Relaxed crystal structures

Fe2SbO6 (P42/mnm), relaxed in r2SCAN+U:
{"group": "P4_2/mnm", "cell": {"a": 4.625, "c": 9.067}, "sites": [["Sb", "2a", 0, 0, 0], ["Fe", "4e", 0, 0, 0.3331], ["O", "4f", 0.3069, 0.3069, 0], ["O", "8j", 0.3069, 0.3069, 0.3321]]}

Fe2IrO6 (P42/mnm), relaxed in r2SCAN+U:
{"group": "P4_2/mnm", "cell": {"a": 4.54, "c": 9.13}, "sites": [["Ir", "2a", 0, 0, 0], ["Fe", "4e", 0, 0, 0.3329], ["O", "4f", 0.2933, 0.2933, 0], ["O", "8j", 0.3038, 0.3038, 0.3374]]}

Fe2IrO6 (Pnn2), relaxed in r2SCAN+U:
{"group": "Pnn2", "cell": {"a": 4.569, "b": 5.078, "c": 8.488}, "sites": [["Fe", "2a", 0, 0, 0.988], ["Ir", "2a", 0, 0, 0.3593], ["Fe", "2b", 0, 0.5, 0.1753], ["O", "4c", 0.2445, 0.339, 0.0058], ["O", "4c", 0.2328, 0.3203, 0.3462], ["O", "4c", 0.2939, 0.337, 0.6816]]}

FeCr2O7 (C2), relaxed in r2SCAN+U:
{"group": "C2", "cell": {"a": 7.225, "b": 8.056, "c": 4.827, "beta": 102.95}, "sites": [["Fe", "2b", 0, 0.34, 0.5], ["Cr", "4c", 0.1967, -0.0205, 0.9135], ["O", "2a", 0, 0.8817, 0], ["O", "4c", 0.3563, 0.007, 0.2048], ["O", "4c", 0.1279, 0.1566, 0.7676], ["O", "4c", 0.2771, 0.8629, 0.6943]]}

LiFeCr2O7 (C2), relaxed in r2SCAN+U:
{"group": "C2", "cell": {"a": 6.134, "b": 8.543, "c": 4.924, "beta": 101.62}, "sites": [["Li", "2b", 0, 0.7, 0.5], ["Fe", "2b", 0, 0.3309, 0.5], ["Cr", "4c", 0.2472, 0.0069, 0.8906], ["O", "2a", 0, 0.9803, 0], ["O", "4c", 0.4246, 0.0085, 0.2181], ["O", "4c", 0.2021, 0.1767, 0.7219], ["O", "4c", 0.2361, 0.8455, 0.6861]]}

FeCr2O7 (P1), relaxed in r2SCAN+U:
{"group": "P1", "cell": {"a": 6.793, "b": 5.139, "c": 5.099, "alpha": 114.26, "beta": 104.67, "gamma": 100.04}, "sites": [["Cr", "1a", 0.66, 0.34, 0.5], ["Cr", "1a", 0.1662, 0.2852, 1.0416], ["Fe", "1a", 0.917, 0.8172, 0.2699], ["O", "1a", -0.019, 1.0682, 0.0835], ["O", "1a", 0.4138, 0.3097, 0.2776], ["O", "1a", 1.1315, 0.6164, 1.156], ["O", "1a", 0.1395, 0.1231, 0.6767], ["O", "1a", 0.6877, 0.4952, 0.8642], ["O", "1a", 0.6948, 0.01, 0.3889], ["O", "1a", 0.8425, 0.5543, 0.459]]}

FeCr2O7 (C2), relaxed in PBE+U:
{"group": "C2", "cell": {"a": 7.365, "b": 8.246, "c": 4.908, "beta": 103.08}, "sites": [["Fe", "2b", 0, 0.34, 0.5], ["Cr", "4c", 0.196, -0.0205, 0.9125], ["O", "2a", 0, 0.8872, 0], ["O", "4c", 0.3542, 0.0036, 0.2027], ["O", "4c", 0.1323, 0.1542, 0.7666], ["O", "4c", 0.2747, 0.8626, 0.6982]]}
